Relaxed point defects in FeCoSn2 (P2/m)

Each is one defect in a periodic cell, named by the atoms that it adds and removes. Nearby atoms may have rearranged, and its site needn't be the most stable one. Unless it was free, the lattice is the bulk crystal's, which may come from another functional.

One Fe vacancy (Co12Fe11Sn24, net moment 2.8 μB), relaxed in r2SCAN:
47
Lattice="-5.1758 8.7197 0.0767 5.1758 8.7197 -0.0767 -4.9689 0 -9.3357" pbc="T T T"
Fe -7.494 8.72 -9.291
Sn -1.041 6.607 -8.553
Sn -1.041 10.832 -8.553
Sn -6.256 6.521 -8.442
Sn -6.256 10.919 -8.442
Sn -3.626 4.375 -6.998
Sn -8.828 8.72 -6.995
Sn -3.63 8.72 -6.984
Co -1.023 8.72 -6.982
Sn -3.626 13.064 -6.998
Co -6.199 4.357 -6.912
Co -6.184 8.72 -6.911
Co -6.199 13.083 -6.912
Sn -1.224 6.541 -5.51
Sn -1.224 10.899 -5.51
Sn -6.406 6.539 -5.414
Sn -6.406 10.901 -5.414
Co -2.484 0 -4.668
Co -2.484 4.366 -4.668
Fe 0.103 4.36 -4.706
Co -2.484 8.72 -4.668
Fe 0.115 8.72 -4.721
Co -2.484 13.073 -4.668
Fe -5.072 4.36 -4.629
Fe -5.084 8.72 -4.615
Sn 1.437 6.539 -3.921
Sn 1.437 10.901 -3.921
Sn -3.745 6.541 -3.826
Sn -3.745 10.899 -3.826
Co 1.23 4.357 -2.423
Co -3.946 8.72 -2.354
Sn -1.339 8.72 -2.352
Co 1.215 8.72 -2.424
Co 1.23 13.083 -2.423
Sn -1.343 4.375 -2.338
Sn 3.859 8.72 -2.341
Sn -1.343 13.064 -2.338
Sn 1.287 6.521 -0.894
Sn 1.287 10.919 -0.894
Sn -3.928 6.607 -0.782
Sn -3.928 10.832 -0.782
Fe 0 4.314 0
Fe -2.588 4.36 0.038
Fe 2.588 4.36 -0.038
Fe 0 8.72 0
Fe 2.525 8.72 -0.045
Fe 0 13.125 0

One Co vacancy (Co11Fe12Sn24, net moment 1.4 μB), relaxed in r2SCAN:
47
Lattice="-5.1758 8.7197 0.0767 5.1758 8.7197 -0.0767 -4.9689 0 -9.3357" pbc="T T T"
Fe -2.382 4.343 -9.353
Fe -2.382 13.097 -9.353
Fe -4.959 4.351 -9.317
Fe -4.959 13.088 -9.317
Sn -1.082 6.536 -8.528
Sn -1.082 10.903 -8.528
Sn -6.24 6.547 -8.442
Sn -6.24 10.893 -8.442
Sn -3.617 4.35 -6.99
Sn -3.639 8.72 -7.015
Co -1.006 8.72 -6.97
Sn -3.617 13.089 -6.99
Co -6.179 4.358 -6.898
Sn -8.785 8.72 -6.932
Co -6.2 8.72 -6.895
Co -6.179 13.082 -6.898
Sn -1.236 6.528 -5.476
Sn -1.236 10.911 -5.476
Sn -6.417 6.546 -5.403
Sn -6.417 10.893 -5.403
Fe 0.065 8.72 -4.767
Co -2.49 4.357 -4.661
Co -2.504 8.72 -4.68
Co 2.677 8.72 -4.73
Co -2.49 13.083 -4.661
Fe -5.066 4.354 -4.633
Fe -5.058 8.72 -4.605
Fe -5.066 13.085 -4.633
Sn 1.428 6.593 -3.867
Sn 1.428 10.846 -3.867
Sn -3.752 6.53 -3.825
Sn -3.752 10.909 -3.825
Co 1.229 4.395 -2.418
Sn -1.244 8.72 -2.375
Sn 3.764 8.72 -2.413
Co 1.229 13.045 -2.418
Sn -1.339 4.359 -2.325
Co -3.947 8.72 -2.345
Sn -1.339 13.081 -2.325
Sn 1.295 6.557 -0.894
Sn 1.295 10.882 -0.894
Sn -3.887 6.533 -0.818
Sn -3.887 10.906 -0.818
Fe -2.581 8.72 0.012
Fe -0.004 8.72 -0.036
Fe 2.594 8.72 -0.046
Fe -5.172 8.72 0.072

One Sn vacancy (Co12Fe12Sn23), relaxed in r2SCAN:
47
Lattice="-5.1758 8.7197 0.0767 5.1758 8.7197 -0.0767 -4.9689 0 -9.3357" pbc="T T T"
Fe -7.55 8.738 -9.288
Fe -7.55 13.061 -9.288
Sn -1.079 6.545 -8.517
Sn -1.131 10.899 -8.5
Sn -6.254 6.534 -8.44
Sn -6.208 10.899 -8.372
Sn -3.627 4.327 -6.974
Co -1.019 8.735 -6.992
Sn -3.617 8.784 -6.994
Sn -3.617 13.015 -6.994
Co -6.195 4.344 -6.915
Co -6.182 8.721 -6.903
Sn -8.803 8.752 -6.898
Co -6.182 13.078 -6.903
Sn -1.213 6.587 -5.5
Sn -6.389 6.492 -5.423
Sn -1.086 10.899 -5.394
Sn -1.595 2.18 -5.311
Fe 0.049 4.334 -4.743
Co -2.48 4.489 -4.685
Fe -5.127 8.745 -4.667
Co -2.484 8.757 -4.674
Co -2.484 13.042 -4.674
Co -2.48 17.309 -4.685
Fe -4.984 4.335 -4.57
Fe 0.192 8.744 -4.647
Sn 1.432 6.485 -3.933
Sn -3.744 6.593 -3.856
Sn -3.777 10.899 -3.91
Sn 3.79 8.773 -2.451
Sn -1.386 4.306 -2.374
Co 1.209 4.326 -2.43
Co 1.215 8.579 -2.411
Co -3.967 8.753 -2.353
Sn -1.34 8.753 -2.354
Sn -1.34 13.046 -2.354
Co 1.215 13.219 -2.411
Sn 1.255 10.899 -1.268
Sn 1.274 6.502 -0.881
Sn -3.901 6.577 -0.804
Sn -3.89 10.899 -0.818
Fe 2.566 8.747 -0.064
Fe 5.157 8.737 -0.078
Fe 2.566 13.051 -0.064
Fe -0.019 4.341 -0.001
Fe 0.009 8.749 -0.016
Fe 0.009 13.049 -0.016
